Relaxed crystal structures

Ni4AlPSe4 (R-3m), relaxed in r2SCAN+rVV10:
{"group": "R-3m", "cell": {"a": 3.611, "c": 43.477}, "sites": [["Ni", "6c", 0, 0, 0.1843], ["Ni", "6c", 0, 0, 0.4497], ["Al", "3a", 0, 0, 0], ["P", "3b", 0, 0, 0.5], ["Se", "6c", 0, 0, 0.0931], ["Se", "6c", 0, 0, 0.3004]]}

Ni4AlPSe4 (P-42c), relaxed in r2SCAN+rVV10:
{"group": "P-42c", "cell": {"a": 8.036, "c": 6.301}, "sites": [["P", "2a", 0, 0, 0.25], ["Al", "2b", 0.5, 0, 0.25], ["Ni", "8n", 0.1961, 0.9311, -0.0245], ["Se", "8n", 0.3569, 0.1711, 0.993]]}

Ni4AlPSe4 (P-3m1), relaxed in r2SCAN+rVV10:
{"group": "P-3m1", "cell": {"a": 3.701, "c": 29.33}, "sites": [["Ni", "2d", "2/3", "1/3", 0.0237], ["P", "2d", "1/3", "2/3", 0.0525], ["Ni", "2c", 0, 0, 0.0699], ["Se", "2c", 0, 0, 0.1477], ["Ni", "2d", "2/3", "1/3", 0.1872], ["Se", "2d", "1/3", "2/3", 0.2353], ["Ni", "2d", "2/3", "1/3", 0.284], ["Se", "2c", 0, 0, 0.3252], ["Al", "2c", 0, 0, 0.4039], ["Se", "2d", "1/3", "2/3", 0.4427]]}

Ni4AlPSe4 (P-3m1), no spin, relaxed in r2SCAN+rVV10:
{"group": "P-3m1", "cell": {"a": 3.686, "c": 29.004}, "sites": [["Ni", "2d", "2/3", "1/3", 0.0245], ["P", "2d", "1/3", "2/3", 0.0526], ["Ni", "2c", 0, 0, 0.0721], ["Se", "2c", 0, 0, 0.1509], ["Ni", "2d", "2/3", "1/3", 0.1892], ["Se", "2d", "1/3", "2/3", 0.2355], ["Ni", "2d", "2/3", "1/3", 0.2832], ["Se", "2c", 0, 0, 0.322], ["Al", "2c", 0, 0, 0.4025], ["Se", "2d", "1/3", "2/3", 0.4422]]}

Ni4AlPSe4 (R3m), relaxed in r2SCAN+rVV10:
{"group": "R3m", "cell": {"a": 3.681, "c": 44.087}, "sites": [["Ni", "3a", 0, 0, 0.6667], ["P", "3a", 0, 0, 0.349], ["Ni", "3a", 0, 0, 0.0292], ["Se", "3a", 0, 0, 0.0809], ["Ni", "3a", 0, 0, 0.7742], ["Se", "3a", 0, 0, 0.4731], ["Ni", "3a", 0, 0, 0.8387], ["Se", "3a", 0, 0, 0.1998], ["Al", "3a", 0, 0, 0.252], ["Se", "3a", 0, 0, 0.6119]]}

Ni4AlPSe4 (P-3m1), relaxed in r2SCAN+rVV10:
{"group": "P-3m1", "cell": {"a": 3.692, "c": 58.227}, "sites": [["Ni", "2d", "2/3", "1/3", 0.0133], ["P", "2d", "1/3", "2/3", 0.0251], ["Ni", "2c", 0, 0, 0.039], ["Ni", "2d", "1/3", "2/3", 0.0637], ["P", "2c", 0, 0, 0.0774], ["Ni", "2d", "2/3", "1/3", 0.0871], ["Se", "2d", "2/3", "1/3", 0.1263], ["Ni", "2d", "1/3", "2/3", 0.1463], ["Se", "2c", 0, 0, 0.1706], ["Ni", "2d", "1/3", "2/3", 0.1951], ["Se", "2d", "2/3", "1/3", 0.2159], ["Al", "2d", "2/3", "1/3", 0.2556], ["Se", "2c", 0, 0, 0.2752], ["Se", "2d", "1/3", "2/3", 0.3329], ["Al", "2d", "2/3", "1/3", 0.3525], ["Se", "2d", "2/3", "1/3", 0.3922], ["Ni", "2c", 0, 0, 0.4129], ["Se", "2d", "1/3", "2/3", 0.4376], ["Ni", "2c", 0, 0, 0.4605], ["Se", "2d", "2/3", "1/3", 0.4811]]}

Ni4AlPSe4 (P-3m1), relaxed in r2SCAN+rVV10:
{"group": "P-3m1", "cell": {"a": 3.685, "c": 29.635}, "sites": [["Ni", "2d", "2/3", "1/3", 0.0235], ["P", "2d", "1/3", "2/3", 0.0521], ["Ni", "2c", 0, 0, 0.0699], ["Se", "2c", 0, 0, 0.147], ["Ni", "2d", "2/3", "1/3", 0.1852], ["Se", "2d", "1/3", "2/3", 0.236], ["Ni", "2c", 0, 0, 0.286], ["Se", "2d", "2/3", "1/3", 0.3262], ["Al", "2d", "2/3", "1/3", 0.4043], ["Se", "2d", "1/3", "2/3", 0.443]]}

Ni4AlPSe4 (R3m), relaxed in r2SCAN+rVV10:
{"group": "R3m", "cell": {"a": 3.699, "c": 88.104}, "sites": [["Ni", "3a", 0, 0, 0.6746], ["P", "3a", 0, 0, 0.3508], ["Ni", "3a", 0, 0, 0.0233], ["Se", "3a", 0, 0, 0.0492], ["Ni", "3a", 0, 0, 0.729], ["Se", "3a", 0, 0, 0.4118], ["Ni", "3a", 0, 0, 0.7604], ["Se", "3a", 0, 0, 0.1088], ["Ni", "3a", 0, 0, 0.7917], ["Se", "3a", 0, 0, 0.4722], ["Al", "3a", 0, 0, 0.4984], ["Se", "3a", 0, 0, 0.178], ["Ni", "3a", 0, 0, 0.3255], ["P", "3a", 0, 0, 0.6492], ["Ni", "3a", 0, 0, 0.9766], ["Se", "3a", 0, 0, 0.9508], ["Ni", "3a", 0, 0, 0.2701], ["Se", "3a", 0, 0, 0.5887], ["Al", "3a", 0, 0, 0.5624], ["Se", "3a", 0, 0, 0.8828]]}

Ni4AlPSe4 (P4/n), relaxed in r2SCAN+rVV10:
{"group": "P4/n", "origin": 1, "cell": {"a": 8.347, "c": 5.404}, "sites": [["Al", "2a", 0, 0, 0], ["P", "2c", 0, 0.5, 0.8115], ["Ni", "8g", 0.3027, 0.105, 0.0001], ["Se", "8g", 0.0983, 0.2051, 0.2767]]}

Ni4AlPSe4 (P3m1), relaxed in r2SCAN+rVV10:
{"group": "P3m1", "cell": {"a": 3.627, "c": 14.501}, "sites": [["Ni", "1c", "2/3", "1/3", 0], ["P", "1b", "1/3", "2/3", 0.0496], ["Ni", "1a", 0, 0, 0.0953], ["Se", "1a", 0, 0, 0.2529], ["Ni", "1c", "2/3", "1/3", 0.3352], ["Se", "1b", "1/3", "2/3", 0.4368], ["Ni", "1c", "2/3", "1/3", 0.5279], ["Se", "1a", 0, 0, 0.6367], ["Al", "1b", "1/3", "2/3", 0.7467], ["Se", "1c", "2/3", "1/3", 0.8374]]}

Ni6AlP2Se4 (R3m), relaxed in r2SCAN+rVV10:
{"group": "R3m", "cell": {"a": 3.656, "c": 51.941}, "sites": [["Ni", "3a", 0, 0, 0.6667], ["P", "3a", 0, 0, 0.3458], ["Ni", "3a", 0, 0, 0.0276], ["Ni", "3a", 0, 0, 0.3887], ["P", "3a", 0, 0, 0.0711], ["Ni", "3a", 0, 0, 0.749], ["Se", "3a", 0, 0, 0.7931], ["Ni", "3a", 0, 0, 0.4822], ["Se", "3a", 0, 0, 0.1771], ["Ni", "3a", 0, 0, 0.5355], ["Se", "3a", 0, 0, 0.8992], ["Al", "3a", 0, 0, 0.2629], ["Se", "3a", 0, 0, 0.6214]]}

Ni4AlPSe4 (P3m1), relaxed in r2SCAN+rVV10:
{"group": "P3m1", "cell": {"a": 3.678, "c": 29.909}, "sites": [["Se", "1b", "1/3", "2/3", 0], ["Al", "1a", 0, 0, 0.0382], ["Se", "1a", 0, 0, 0.1167], ["Ni", "1c", "2/3", "1/3", 0.1495], ["Ni", "1a", 0, 0, 0.1992], ["P", "1c", "2/3", "1/3", 0.2236], ["Ni", "1b", "1/3", "2/3", 0.2429], ["Se", "1b", "1/3", "2/3", 0.3194], ["Ni", "1a", 0, 0, 0.3577], ["Se", "1c", "2/3", "1/3", 0.4049], ["Ni", "1a", 0, 0, 0.4516], ["Se", "1b", "1/3", "2/3", 0.4904], ["Ni", "1b", "1/3", "2/3", 0.5666], ["P", "1c", "2/3", "1/3", 0.5884], ["Ni", "1a", 0, 0, 0.6105], ["Se", "1a", 0, 0, 0.6864], ["Ni", "1b", "1/3", "2/3", 0.7283], ["Se", "1c", "2/3", "1/3", 0.7718], ["Al", "1c", "2/3", "1/3", 0.8492], ["Se", "1a", 0, 0, 0.8879]]}

Ni4AlPSe4 (P63mc), relaxed in r2SCAN+rVV10:
{"group": "P6_3mc", "cell": {"a": 3.667, "c": 59.405}, "sites": [["Ni", "2a", 0, 0, 0], ["Ni", "2a", 0, 0, 0.1633], ["Ni", "2b", "1/3", "2/3", 0.058], ["Ni", "2b", "1/3", "2/3", 0.1053], ["Ni", "2b", "1/3", "2/3", 0.1868], ["Ni", "2b", "1/3", "2/3", 0.4522], ["Ni", "2b", "1/3", "2/3", 0.711], ["Ni", "2b", "1/3", "2/3", 0.9765], ["Al", "2b", "1/3", "2/3", 0.3649], ["Al", "2b", "1/3", "2/3", 0.7996], ["P", "2b", "1/3", "2/3", 0.4894], ["P", "2b", "1/3", "2/3", 0.6739], ["Se", "2a", 0, 0, 0.0386], ["Se", "2a", 0, 0, 0.1247], ["Se", "2a", 0, 0, 0.2785], ["Se", "2a", 0, 0, 0.3841], ["Se", "2b", "1/3", "2/3", 0.2267], ["Se", "2b", "1/3", "2/3", 0.326], ["Se", "2b", "1/3", "2/3", 0.5816], ["Se", "2b", "1/3", "2/3", 0.9365]]}

Ni4PSe2 (P-3m1), relaxed in r2SCAN+rVV10:
{"group": "P-3m1", "cell": {"a": 3.659, "c": 9.226}, "sites": [["P", "1a", 0, 0, 0], ["Ni", "2d", "1/3", "2/3", 0.0803], ["Ni", "2c", 0, 0, 0.2395], ["Se", "2d", "1/3", "2/3", 0.3397]]}

Ni4AlPSe4 (P3m1), relaxed in r2SCAN+rVV10:
{"group": "P3m1", "cell": {"a": 3.675, "c": 15.204}, "sites": [["Se", "1a", 0, 0, 0], ["Ni", "1c", "2/3", "1/3", 0.061], ["Ni", "1a", 0, 0, 0.1558], ["P", "1c", "2/3", "1/3", 0.2063], ["Ni", "1b", "1/3", "2/3", 0.248], ["Se", "1b", "1/3", "2/3", 0.3983], ["Ni", "1a", 0, 0, 0.4808], ["Se", "1c", "2/3", "1/3", 0.5656], ["Al", "1c", "2/3", "1/3", 0.7191], ["Se", "1b", "1/3", "2/3", 0.7941]]}
